Relaxed structures from a DFT study of Fe on Mo's site in free-standing monolayer 2H-MoTe2

They can include metastable forms and reference structures, such as a clean host or a free molecule. Learned potentials proposed many of the starting structures, and made any amorphous part.

A slab (FeMo35Te72, charge +1, net moment 1 μB), relaxed in r2SCAN+rVV10:
108
Lattice="21.2375 0 0 -10.6187 18.3922 0 0 0 20" pbc="T T F"
Te 7.093 2.045 8.206
Te 10.622 2.044 8.191
Te 14.157 2.039 8.195
Te 17.692 2.04 8.191
Te 3.582 2.069 8.171
Te -1.756 5.102 8.174
Te 1.779 5.116 8.18
Te 5.317 5.123 8.209
Te 8.853 5.112 8.192
Te 12.39 5.109 8.192
Te 15.933 5.106 8.198
Te -3.54 8.167 8.197
Te 0.004 8.163 8.214
Te 3.544 8.177 8.2
Te 7.082 8.178 8.198
Te 10.618 8.177 8.196
Te 14.157 8.174 8.183
Te -5.318 11.244 8.197
Te -1.772 11.238 8.191
Te 1.768 11.237 8.201
Te 5.308 11.236 8.208
Te 8.844 11.239 8.203
Te 12.386 11.245 8.201
Te -7.082 14.321 8.174
Te -3.55 14.313 8.21
Te -0.003 14.302 8.198
Te 3.535 14.3 8.21
Te 7.056 14.291 8.188
Te 10.611 14.299 8.195
Te -5.303 17.375 8.177
Te -1.767 17.372 8.193
Te 1.766 17.369 8.201
Te 5.288 17.354 8.185
Te 0.032 1.972 8.327
Te -8.899 17.434 8.327
Te 8.843 17.365 8.283
Mo 10.617 0.005 9.992
Mo 17.629 0.003 10.002
Mo 3.63 0.071 10
Mo 1.877 3.11 10.002
Mo 5.32 3.072 9.998
Mo 8.864 3.071 9.991
Mo 12.392 3.062 9.988
Mo 15.927 3.057 9.992
Mo 19.426 3.098 9.999
Mo -3.518 6.113 9.989
Mo 0.002 6.094 9.997
Mo 3.529 6.141 10
Mo 7.093 6.14 9.995
Mo 10.621 6.131 9.988
Mo 14.161 6.137 9.984
Mo -1.777 9.198 9.991
Mo 1.78 9.196 9.998
Mo 5.314 9.192 10.001
Mo 8.848 9.199 9.995
Mo 12.396 9.195 9.988
Mo 15.917 9.19 9.985
Mo -7.085 12.29 9.991
Mo -3.542 12.255 9.989
Mo -0.007 12.258 9.995
Mo 3.536 12.256 10.002
Mo 7.077 12.266 10.004
Mo 10.611 12.264 9.998
Mo -5.342 15.347 9.994
Mo -1.766 15.335 9.992
Mo 1.763 15.326 9.997
Mo 5.314 15.329 10.004
Mo 8.817 15.266 10.006
Mo 12.394 15.277 10
Fe 10.525 18.341 10.006
Mo -3.538 18.378 9.994
Mo 3.544 18.387 9.996
Te 0.03 1.975 11.678
Te -8.896 17.433 11.677
Te 8.84 17.367 11.727
Te 7.098 2.044 11.783
Te 10.625 2.047 11.789
Te 14.153 2.044 11.788
Te 17.686 2.046 11.805
Te 3.585 2.069 11.829
Te -1.762 5.107 11.816
Te 1.776 5.119 11.819
Te 5.321 5.123 11.786
Te 8.859 5.112 11.79
Te 12.393 5.11 11.78
Te 15.929 5.11 11.778
Te -3.544 8.168 11.779
Te -0.002 8.165 11.777
Te 3.543 8.178 11.8
Te 7.086 8.175 11.797
Te 10.625 8.174 11.784
Te 14.158 8.173 11.788
Te -5.316 11.24 11.779
Te -1.776 11.237 11.791
Te 1.762 11.237 11.795
Te 5.306 11.234 11.796
Te 8.848 11.234 11.796
Te 12.392 11.239 11.783
Te -7.077 14.315 11.815
Te -3.548 14.31 11.773
Te -0.007 14.302 11.791
Te 3.53 14.301 11.792
Te 7.054 14.29 11.821
Te 10.616 14.294 11.808
Te -5.299 17.372 11.815
Te -1.766 17.372 11.792
Te 1.763 17.372 11.789
Te 5.283 17.358 11.817

A slab (FeMo35Te72, charge +1, net moment 3 μB), relaxed in r2SCAN+rVV10:
108
Lattice="21.2375 0 0 -10.6187 18.3922 0 0 0 20" pbc="T T F"
Te 7.093 2.043 8.21
Te 10.621 2.048 8.196
Te 14.146 2.047 8.207
Te 3.573 2.058 8.19
Te 17.664 2.053 8.189
Te -1.769 5.112 8.169
Te 1.764 5.11 8.156
Te 5.313 5.123 8.209
Te 8.852 5.115 8.206
Te 12.388 5.116 8.204
Te 15.928 5.122 8.213
Te -3.544 8.176 8.202
Te -0.002 8.155 8.226
Te 3.542 8.169 8.208
Te 7.084 8.181 8.197
Te 10.62 8.181 8.204
Te 14.155 8.18 8.198
Te -5.308 11.236 8.203
Te -1.768 11.236 8.2
Te 1.767 11.235 8.2
Te 5.309 11.238 8.207
Te 8.849 11.244 8.204
Te 12.391 11.247 8.211
Te -7.059 14.3 8.177
Te -3.541 14.305 8.219
Te -0.001 14.299 8.2
Te 3.533 14.302 8.21
Te 7.063 14.304 8.19
Te 10.618 14.312 8.201
Te -5.278 17.358 8.157
Te -1.764 17.373 8.205
Te 1.762 17.371 8.204
Te 5.281 17.361 8.182
Te -8.848 17.395 8.313
Te 8.822 17.383 8.255
Te -0.006 1.93 8.37
Mo 3.684 0.034 10
Mo 10.619 0.011 10
Mo 17.604 0.032 10
Mo 1.858 3.145 10
Mo 5.321 3.076 10
Mo 8.861 3.065 10
Mo 12.379 3.07 10
Mo 15.915 3.07 10
Mo 19.381 3.131 10
Mo -3.515 6.136 10
Mo 0.007 6.069 10
Mo 3.511 6.114 10
Mo 7.081 6.146 10
Mo 10.62 6.138 10
Mo 14.154 6.145 10
Mo -1.784 9.197 10
Mo 1.778 9.197 10
Mo 5.319 9.191 10
Mo 8.848 9.202 10
Mo 12.393 9.201 10
Mo 15.921 9.194 10
Mo -3.54 12.25 10
Mo -7.067 12.28 10
Mo -0.001 12.257 10
Mo 3.535 12.254 10
Mo 7.08 12.272 10
Mo 10.614 12.273 10
Mo -8.806 15.268 10
Mo -1.759 15.33 10
Mo 1.759 15.327 10
Mo 5.312 15.334 10
Mo 8.822 15.302 10
Mo -5.332 15.353 10
Fe 10.548 18.203 10
Mo -3.551 18.376 10
Mo 3.536 18.385 10
Te -0.005 1.929 11.63
Te -8.849 17.395 11.687
Te 8.822 17.383 11.745
Te 7.093 2.043 11.79
Te 10.621 2.048 11.803
Te 14.146 2.047 11.793
Te 3.573 2.058 11.81
Te 17.664 2.053 11.812
Te -1.769 5.112 11.831
Te 1.764 5.11 11.844
Te 5.313 5.123 11.791
Te 8.852 5.115 11.793
Te 12.388 5.115 11.795
Te 15.928 5.122 11.787
Te -3.544 8.176 11.798
Te -0.002 8.155 11.774
Te 3.542 8.169 11.791
Te 7.084 8.181 11.802
Te 10.62 8.181 11.795
Te 14.155 8.18 11.802
Te -5.308 11.236 11.797
Te -1.768 11.236 11.799
Te 1.767 11.235 11.799
Te 5.309 11.238 11.793
Te 8.849 11.244 11.795
Te 12.391 11.247 11.789
Te -7.059 14.301 11.823
Te -3.54 14.306 11.78
Te -0.001 14.299 11.8
Te 3.533 14.302 11.789
Te 7.063 14.303 11.81
Te 10.618 14.312 11.799
Te -5.278 17.358 11.842
Te -1.763 17.373 11.794
Te 1.762 17.371 11.795
Te 5.281 17.361 11.818

A slab (FeMo35Te72, charge +1, net moment 5 μB), relaxed in r2SCAN+rVV10:
108
Lattice="21.2375 0 0 -10.6187 18.3922 0 0 0 20" pbc="T T F"
Te -1.767 5.156 8.136
Te 1.765 5.16 8.132
Te -5.261 17.342 8.136
Te 5.264 17.345 8.14
Te 3.546 2.042 8.227
Te 7.085 2.039 8.21
Te 10.618 2.048 8.191
Te 14.151 2.04 8.212
Te 17.686 2.045 8.219
Te 5.303 5.119 8.207
Te 8.846 5.11 8.21
Te 12.388 5.111 8.209
Te 15.932 5.12 8.207
Te -3.547 8.18 8.209
Te -0.001 8.174 8.225
Te 3.547 8.181 8.209
Te 7.082 8.176 8.197
Te 10.618 8.174 8.199
Te 14.154 8.176 8.198
Te -5.306 11.233 8.196
Te -1.767 11.242 8.199
Te 1.767 11.242 8.199
Te 5.306 11.234 8.196
Te 8.844 11.236 8.214
Te 12.393 11.236 8.213
Te -7.062 14.293 8.19
Te -3.538 14.299 8.221
Te 0 14.301 8.195
Te 3.538 14.3 8.221
Te 7.062 14.293 8.188
Te 10.618 14.285 8.179
Te -1.763 17.372 8.21
Te 1.762 17.372 8.209
Te -8.831 17.376 8.31
Te 8.826 17.374 8.307
Te 0 2.02 8.366
Mo 10.619 0.02 10
Mo 5.323 3.078 10
Mo 8.859 3.056 10
Mo 12.375 3.058 10
Mo 15.918 3.078 10
Mo -1.846 3.234 10
Mo 1.836 3.245 10
Mo -3.508 6.125 10
Mo -0.001 6.087 10
Mo 3.506 6.126 10
Mo 7.069 6.141 10
Mo 10.618 6.138 10
Mo 14.165 6.141 10
Mo -1.781 9.207 10
Mo 1.78 9.206 10
Mo 5.322 9.2 10
Mo 8.848 9.186 10
Mo 12.387 9.187 10
Mo 15.915 9.199 10
Mo -3.541 12.242 10
Mo 3.541 12.243 10
Mo -7.058 12.262 10
Mo 0 12.265 10
Mo 7.057 12.263 10
Mo 10.619 12.269 10
Mo 8.841 15.233 10
Mo 12.395 15.234 10
Mo -1.754 15.324 10
Mo 1.754 15.325 10
Mo -5.321 15.356 10
Mo 5.323 15.357 10
Fe 10.612 18.287 10
Mo -6.908 18.353 10
Mo -3.56 18.37 10
Mo 3.558 18.369 10
Mo 6.912 18.369 10
Te 0 2.019 11.634
Te -8.831 17.376 11.69
Te 8.826 17.374 11.693
Te 3.546 2.042 11.773
Te 7.085 2.039 11.79
Te 10.618 2.048 11.809
Te 14.151 2.04 11.789
Te 17.686 2.045 11.782
Te 5.303 5.119 11.793
Te 8.846 5.11 11.79
Te 12.388 5.111 11.791
Te 15.932 5.12 11.793
Te -3.547 8.18 11.791
Te -0.001 8.174 11.775
Te 3.547 8.18 11.791
Te 7.082 8.176 11.802
Te 10.618 8.174 11.801
Te 14.153 8.176 11.802
Te -5.306 11.233 11.804
Te -1.767 11.242 11.801
Te 1.767 11.241 11.801
Te 5.306 11.234 11.804
Te 8.844 11.236 11.786
Te 12.392 11.236 11.787
Te -7.062 14.293 11.81
Te -3.538 14.299 11.78
Te 0 14.301 11.806
Te 3.538 14.3 11.779
Te 7.062 14.293 11.811
Te 10.618 14.285 11.82
Te -1.763 17.372 11.79
Te 1.762 17.372 11.791
Te -1.767 5.156 11.864
Te 1.765 5.16 11.868
Te -5.261 17.342 11.864
Te 5.264 17.345 11.86

A slab (FeMo35Te72, charge +2, net moment 2 μB), relaxed in HSE06:
108
Lattice="21.0747 0 0 -10.5374 18.2512 0 0 0 20" pbc="T T F"
Te 7.05 2.026 8.216
Te 10.545 2.033 8.2
Te 14.041 2.027 8.208
Te 17.544 2.028 8.206
Te 3.562 2.057 8.197
Te -1.752 5.086 8.168
Te 1.762 5.103 8.151
Te 5.28 5.092 8.216
Te 8.79 5.075 8.21
Te 12.297 5.072 8.211
Te 15.807 5.074 8.218
Te -3.519 8.11 8.212
Te -0.002 8.1 8.234
Te 3.519 8.115 8.21
Te 7.034 8.115 8.2
Te 10.542 8.113 8.211
Te 14.047 8.11 8.199
Te -5.273 11.148 8.212
Te 5.264 11.145 8.213
Te 8.776 11.146 8.208
Te -1.76 11.151 8.203
Te 1.749 11.15 8.206
Te 12.298 11.152 8.218
Te -7.008 14.19 8.168
Te -3.524 14.199 8.234
Te -0.006 14.19 8.206
Te 3.499 14.188 8.216
Te 6.988 14.171 8.184
Te 10.528 14.18 8.207
Te -5.237 17.226 8.151
Te -1.75 17.241 8.21
Te 1.746 17.238 8.213
Te 5.229 17.217 8.183
Te 8.716 17.2 8.239
Te 0.026 2.006 8.349
Te -8.786 17.27 8.348
Mo 3.681 0.04 10
Mo 10.536 0.015 10
Mo 8.8 3.042 10
Mo 12.293 3.039 10
Mo 15.796 3.037 10
Mo 5.296 3.058 10
Mo 19.258 3.126 10
Mo 1.875 3.168 10
Mo 0.009 6.024 10
Mo -3.485 6.075 10
Mo 3.488 6.082 10
Mo 7.035 6.101 10
Mo 10.542 6.087 10
Mo 14.052 6.094 10
Mo -1.772 9.13 10
Mo 1.769 9.128 10
Mo 5.281 9.116 10
Mo 8.779 9.127 10
Mo 12.304 9.123 10
Mo 15.791 9.116 10
Mo -7.019 12.195 10
Mo -3.517 12.151 10
Mo -0.008 12.163 10
Mo 3.505 12.157 10
Mo 7.022 12.171 10
Mo 10.528 12.161 10
Mo 8.728 15.139 10
Mo 12.337 15.114 10
Mo -5.316 15.246 10
Mo -1.748 15.219 10
Mo 1.744 15.207 10
Mo 5.27 15.21 10
Mo -3.527 18.23 10
Mo 3.514 18.247 10
Mo 6.936 18.241 10
Fe 10.382 18.159 10.001
Te 0.027 2.006 11.652
Te -8.786 17.27 11.653
Te 7.05 2.026 11.784
Te 10.545 2.033 11.799
Te 14.041 2.027 11.792
Te 17.544 2.028 11.794
Te 3.562 2.057 11.803
Te -1.752 5.087 11.832
Te 1.763 5.103 11.849
Te 5.28 5.092 11.784
Te 8.79 5.075 11.79
Te 12.297 5.072 11.789
Te 15.807 5.074 11.782
Te -3.519 8.11 11.789
Te -0.002 8.1 11.766
Te 3.519 8.115 11.79
Te 7.034 8.115 11.8
Te 10.541 8.113 11.789
Te 14.047 8.11 11.801
Te -5.273 11.148 11.789
Te 5.264 11.145 11.787
Te 8.776 11.146 11.792
Te -1.76 11.151 11.797
Te 1.749 11.15 11.794
Te 12.298 11.152 11.782
Te -7.008 14.19 11.832
Te -3.523 14.199 11.766
Te -0.006 14.19 11.794
Te 3.499 14.188 11.784
Te 6.988 14.171 11.817
Te 10.528 14.18 11.794
Te -5.237 17.226 11.849
Te -1.75 17.241 11.79
Te 1.746 17.237 11.787
Te 5.229 17.217 11.817
Te 8.715 17.2 11.762

A slab (FeMo35Te72, charge +2, net moment 4 μB), relaxed in HSE06:
108
Lattice="21.0747 0 0 -10.5374 18.2512 0 0 0 20" pbc="T T F"
Te -1.756 5.092 8.146
Te 1.757 5.091 8.146
Te 3.558 2.042 8.205
Te 7.046 2.027 8.217
Te 10.537 2.035 8.196
Te 14.029 2.027 8.217
Te 17.517 2.042 8.205
Te 5.274 5.09 8.214
Te 8.784 5.077 8.213
Te 12.291 5.077 8.213
Te 15.801 5.09 8.214
Te -3.519 8.111 8.213
Te 0 8.091 8.238
Te 3.52 8.111 8.213
Te 7.033 8.117 8.2
Te 10.537 8.119 8.21
Te 14.042 8.117 8.2
Te -5.266 11.145 8.21
Te -1.753 11.147 8.204
Te 1.753 11.147 8.204
Te 5.266 11.145 8.21
Te 8.778 11.156 8.214
Te 12.297 11.156 8.214
Te -6.989 14.178 8.175
Te -3.506 14.19 8.228
Te 0 14.185 8.203
Te 3.507 14.19 8.228
Te 6.99 14.177 8.175
Te 10.537 14.198 8.212
Te -5.211 17.213 8.151
Te -1.741 17.237 8.211
Te 1.742 17.237 8.211
Te 5.211 17.213 8.151
Te -8.708 17.234 8.295
Te 8.708 17.234 8.295
Te 0 1.975 8.39
Mo 3.701 0.016 10
Mo 10.537 0.02 10
Mo 17.374 0.016 10
Mo 8.798 3.041 10
Mo 12.277 3.041 10
Mo 5.291 3.061 10
Mo 15.784 3.061 10
Mo 1.866 3.174 10
Mo 19.209 3.174 10
Mo 0 6.006 10
Mo -3.481 6.073 10
Mo 3.482 6.073 10
Mo 7.026 6.102 10
Mo 10.537 6.094 10
Mo 14.049 6.102 10
Mo -1.77 9.126 10
Mo 1.771 9.126 10
Mo 5.284 9.119 10
Mo 8.777 9.129 10
Mo 12.298 9.129 10
Mo 15.791 9.119 10
Mo -3.509 12.148 10
Mo 3.509 12.148 10
Mo -7.014 12.183 10
Mo 0 12.161 10
Mo 7.014 12.183 10
Mo 10.537 12.173 10
Mo -8.713 15.132 10
Mo 8.713 15.132 10
Mo -5.289 15.233 10
Mo -1.738 15.211 10
Mo 1.739 15.211 10
Mo 5.289 15.233 10
Fe 10.538 18.05 10
Mo -3.516 18.228 10
Mo 3.516 18.228 10
Te 0 1.975 11.61
Te -8.708 17.234 11.705
Te 8.708 17.234 11.705
Te 3.558 2.042 11.795
Te 7.046 2.027 11.783
Te 10.537 2.035 11.804
Te 14.029 2.027 11.783
Te 17.517 2.042 11.795
Te 5.274 5.09 11.787
Te 8.784 5.077 11.787
Te 12.291 5.077 11.787
Te 15.801 5.09 11.786
Te -3.519 8.111 11.787
Te 0 8.091 11.763
Te 3.52 8.111 11.787
Te 7.033 8.117 11.8
Te 10.537 8.119 11.791
Te 14.042 8.117 11.8
Te -5.266 11.145 11.79
Te -1.753 11.147 11.796
Te 1.753 11.147 11.796
Te 5.267 11.145 11.79
Te 8.778 11.156 11.786
Te 12.297 11.156 11.786
Te -6.989 14.178 11.825
Te -3.506 14.19 11.772
Te 0 14.185 11.797
Te 3.507 14.19 11.772
Te 6.99 14.177 11.825
Te 10.537 14.198 11.788
Te -5.211 17.213 11.849
Te -1.741 17.237 11.789
Te 1.742 17.237 11.789
Te 5.211 17.213 11.849
Te -1.756 5.091 11.854
Te 1.757 5.091 11.854

A slab (FeMo35Te72, charge +2, net moment 6 μB), relaxed in HSE06:
108
Lattice="21.0747 0 0 -10.5374 18.2512 0 0 0 20" pbc="T T F"
Te -1.758 5.127 8.143
Te 1.759 5.125 8.143
Te -6.977 14.166 8.144
Te 6.978 14.166 8.143
Te -5.22 17.212 8.144
Te 5.219 17.211 8.142
Te 3.539 2.042 8.216
Te 7.04 2.022 8.217
Te 10.538 2.034 8.196
Te 14.035 2.022 8.216
Te 17.538 2.043 8.219
Te 5.271 5.086 8.215
Te 8.783 5.071 8.213
Te 12.293 5.071 8.213
Te 15.804 5.085 8.216
Te -3.521 8.121 8.211
Te 0 8.113 8.234
Te 3.521 8.12 8.211
Te 7.03 8.109 8.196
Te 10.538 8.11 8.212
Te 14.045 8.109 8.196
Te -5.265 11.142 8.211
Te 5.266 11.142 8.211
Te 8.769 11.144 8.216
Te 12.306 11.144 8.216
Te -1.752 11.156 8.202
Te 1.752 11.156 8.202
Te -3.511 14.195 8.234
Te 0 14.191 8.202
Te 3.511 14.195 8.234
Te 10.538 14.166 8.217
Te -1.745 17.24 8.211
Te 1.745 17.24 8.211
Te 0 2.079 8.343
Te -8.736 17.212 8.341
Te 8.738 17.212 8.344
Fe 0.004 0.001 10.001
Mo 3.705 -0.001 10
Mo 10.537 0.021 10
Mo 8.794 3.035 10
Mo 12.281 3.034 10
Mo 5.288 3.055 10
Mo 15.785 3.054 10
Mo -1.849 3.214 10
Mo 1.852 3.211 10
Mo 0.001 6.035 10
Mo -3.482 6.087 10
Mo 3.483 6.085 10
Mo 7.025 6.098 10
Mo 10.538 6.084 10
Mo 14.051 6.099 10
Mo -1.771 9.139 10
Mo 1.771 9.139 10
Mo 5.287 9.116 10
Mo 8.769 9.119 10
Mo 12.307 9.118 10
Mo 15.788 9.116 10
Mo -3.508 12.148 10
Mo 3.509 12.148 10
Mo 10.537 12.144 10
Mo -7.007 12.193 10
Mo 0 12.168 10
Mo 7.008 12.193 10
Mo -8.681 15.044 10
Mo 8.68 15.042 10
Mo -5.31 15.234 10
Mo -1.737 15.216 10
Mo 1.737 15.216 10
Mo 5.311 15.233 10
Mo -3.526 18.223 10
Mo 3.526 18.224 10
Mo 6.829 18.245 10
Te 0 2.08 11.659
Te -8.735 17.211 11.661
Te 8.737 17.211 11.657
Te 3.539 2.042 11.784
Te 7.04 2.022 11.783
Te 10.538 2.033 11.804
Te 14.035 2.022 11.784
Te 17.538 2.043 11.782
Te 5.271 5.086 11.785
Te 8.783 5.071 11.787
Te 12.293 5.071 11.787
Te 15.804 5.085 11.784
Te -3.52 8.121 11.789
Te 0 8.113 11.766
Te 3.521 8.12 11.789
Te 7.03 8.109 11.804
Te 10.538 8.11 11.787
Te 14.045 8.109 11.804
Te -5.265 11.142 11.789
Te 5.266 11.142 11.789
Te 8.769 11.144 11.784
Te 12.306 11.144 11.784
Te -1.752 11.156 11.798
Te 1.752 11.156 11.798
Te -3.511 14.195 11.766
Te 0 14.191 11.798
Te 3.511 14.195 11.766
Te 10.538 14.166 11.782
Te -1.745 17.24 11.789
Te 1.745 17.24 11.789
Te -1.758 5.127 11.857
Te 1.759 5.125 11.857
Te -6.977 14.166 11.856
Te 6.978 14.165 11.857
Te -5.219 17.212 11.856
Te 5.219 17.211 11.858

A slab (FeMo35Te72, charge +2), relaxed in HSE06:
108
Lattice="21.0747 0 0 -10.5374 18.2512 0 0 0 20" pbc="T T F"
Te 3.536 2.041 8.201
Te 7.035 2.026 8.214
Te 10.536 2.032 8.201
Te 14.038 2.027 8.212
Te 17.535 2.041 8.202
Te -1.758 5.098 8.171
Te 1.756 5.098 8.172
Te 5.273 5.078 8.214
Te 8.782 5.07 8.21
Te 12.291 5.07 8.211
Te 15.8 5.079 8.213
Te -3.519 8.113 8.212
Te 0 8.109 8.226
Te 3.518 8.113 8.211
Te 7.028 8.108 8.201
Te 10.537 8.108 8.211
Te 14.045 8.109 8.2
Te -5.27 11.146 8.213
Te 5.27 11.146 8.213
Te 8.775 11.143 8.212
Te 12.299 11.143 8.213
Te -1.756 11.153 8.206
Te 1.755 11.153 8.207
Te -7.001 14.179 8.172
Te -3.514 14.195 8.226
Te 0 14.193 8.207
Te 3.513 14.195 8.224
Te 7 14.179 8.173
Te 10.536 14.166 8.202
Te -5.244 17.223 8.172
Te -1.752 17.241 8.211
Te 1.751 17.241 8.213
Te 5.242 17.223 8.173
Te -0.002 2.037 8.306
Te -8.773 17.231 8.306
Te 8.769 17.23 8.301
Mo 3.619 0.014 10
Mo 10.536 0.014 10
Mo 17.457 0.013 10
Mo 5.278 3.047 10
Mo 8.789 3.039 10
Mo 12.285 3.038 10
Mo 15.793 3.048 10
Mo 1.821 3.126 10
Mo 19.25 3.127 10
Mo -0.001 6.048 10
Mo -3.497 6.077 10
Mo 3.495 6.078 10
Mo 7.027 6.09 10
Mo 10.536 6.082 10
Mo 14.047 6.092 10
Mo -1.767 9.13 10
Mo 1.767 9.129 10
Mo 5.281 9.116 10
Mo 8.774 9.119 10
Mo 12.3 9.119 10
Mo 15.791 9.117 10
Mo -7.023 12.184 10
Mo -3.513 12.156 10
Mo -0.001 12.166 10
Mo 3.513 12.158 10
Mo 7.023 12.182 10
Mo 10.536 12.153 10
Mo 8.739 15.111 10
Mo 12.334 15.108 10
Mo -5.299 15.225 10
Mo -1.748 15.216 10
Mo 1.748 15.214 10
Mo 5.296 15.224 10
Mo -3.525 18.239 10
Mo 3.524 18.241 10
Fe 10.532 18.247 10
Te -0.002 2.037 11.694
Te -8.773 17.231 11.694
Te 8.769 17.23 11.698
Te 3.536 2.041 11.799
Te 7.035 2.026 11.787
Te 10.537 2.032 11.799
Te 14.038 2.027 11.788
Te 17.536 2.041 11.798
Te -1.758 5.097 11.829
Te 1.756 5.097 11.828
Te 5.273 5.078 11.787
Te 8.782 5.07 11.79
Te 12.291 5.07 11.789
Te 15.8 5.079 11.787
Te -3.519 8.113 11.788
Te 0 8.109 11.775
Te 3.518 8.113 11.789
Te 7.028 8.108 11.799
Te 10.537 8.108 11.789
Te 14.045 8.108 11.8
Te -5.27 11.146 11.788
Te 5.27 11.146 11.788
Te 8.775 11.143 11.788
Te 12.299 11.143 11.787
Te -1.756 11.153 11.795
Te 1.755 11.154 11.794
Te -7.001 14.179 11.829
Te -3.514 14.195 11.775
Te 0 14.193 11.793
Te 3.513 14.195 11.776
Te 7 14.179 11.827
Te 10.536 14.165 11.798
Te -5.244 17.223 11.829
Te -1.752 17.241 11.789
Te 1.751 17.241 11.788
Te 5.242 17.223 11.827

A slab (FeMo35Te72, charge +1, net moment 1 μB), relaxed in HSE06:
108
Lattice="21.0747 0 0 -10.5374 18.2512 0 0 0 20" pbc="T T F"
Te 3.543 2.047 8.197
Te 7.041 2.028 8.218
Te 10.542 2.032 8.207
Te 14.044 2.025 8.213
Te 17.551 2.029 8.209
Te -1.749 5.088 8.178
Te 1.762 5.107 8.173
Te 5.276 5.084 8.218
Te 8.787 5.073 8.21
Te 12.297 5.071 8.213
Te 15.809 5.074 8.218
Te -3.516 8.112 8.214
Te -0.001 8.111 8.226
Te 3.517 8.12 8.208
Te 7.03 8.113 8.206
Te 10.54 8.113 8.213
Te 14.049 8.111 8.204
Te 5.262 11.146 8.211
Te 8.775 11.149 8.212
Te -5.271 11.151 8.213
Te -1.759 11.154 8.206
Te 1.75 11.154 8.208
Te 12.298 11.153 8.217
Te -7.008 14.193 8.179
Te -3.516 14.197 8.227
Te -0.004 14.192 8.208
Te 3.502 14.19 8.218
Te 6.989 14.172 8.183
Te 10.531 14.182 8.208
Te -5.235 17.227 8.173
Te -1.747 17.238 8.208
Te 1.746 17.236 8.211
Te 5.231 17.219 8.183
Te 0.028 2.008 8.323
Te 8.742 17.213 8.268
Te -8.785 17.271 8.322
Mo 3.643 0.031 10
Mo 10.536 0.008 10
Mo 8.794 3.046 10
Mo 12.294 3.04 10
Mo 15.801 3.039 10
Mo 1.848 3.143 10
Mo 5.283 3.051 10
Mo 19.269 3.114 10
Mo -3.492 6.08 10
Mo 0.004 6.056 10
Mo 3.5 6.097 10
Mo 7.035 6.093 10
Mo 10.54 6.085 10
Mo 14.053 6.092 10.001
Mo -1.766 9.133 10
Mo 1.766 9.131 10
Mo 5.275 9.121 10
Mo 8.779 9.126 10
Mo 12.302 9.123 10
Mo 15.796 9.121 10.001
Mo -7.019 12.187 10
Mo -3.513 12.157 10
Mo -0.006 12.165 10
Mo 3.506 12.159 10
Mo 7.013 12.169 10
Mo 10.531 12.162 10
Mo 8.726 15.125 10
Mo 12.328 15.13 10
Mo -5.293 15.229 10
Mo -1.748 15.217 10
Mo 1.745 15.21 10
Mo 5.271 15.211 10
Mo -3.507 18.235 10
Mo 3.508 18.24 10
Mo 6.927 18.244 10
Fe 10.441 18.194 10
Te 0.028 2.008 11.677
Te 8.742 17.213 11.731
Te -8.785 17.271 11.678
Te 3.543 2.048 11.803
Te 7.041 2.028 11.783
Te 10.542 2.032 11.794
Te 14.044 2.025 11.788
Te 17.551 2.028 11.791
Te -1.749 5.088 11.822
Te 1.763 5.107 11.827
Te 5.276 5.085 11.782
Te 8.787 5.074 11.79
Te 12.297 5.071 11.787
Te 15.809 5.073 11.783
Te -3.516 8.112 11.787
Te -0.001 8.111 11.774
Te 3.517 8.121 11.792
Te 7.03 8.113 11.793
Te 10.54 8.113 11.787
Te 14.049 8.111 11.797
Te 5.262 11.146 11.789
Te 8.774 11.149 11.788
Te -5.271 11.151 11.788
Te -1.758 11.154 11.795
Te 1.75 11.154 11.792
Te 12.298 11.153 11.783
Te -7.008 14.193 11.821
Te -3.516 14.197 11.773
Te -0.004 14.192 11.792
Te 3.502 14.19 11.781
Te 6.989 14.172 11.816
Te 10.531 14.182 11.792
Te -5.235 17.227 11.827
Te -1.747 17.238 11.792
Te 1.746 17.236 11.789
Te 5.231 17.218 11.817
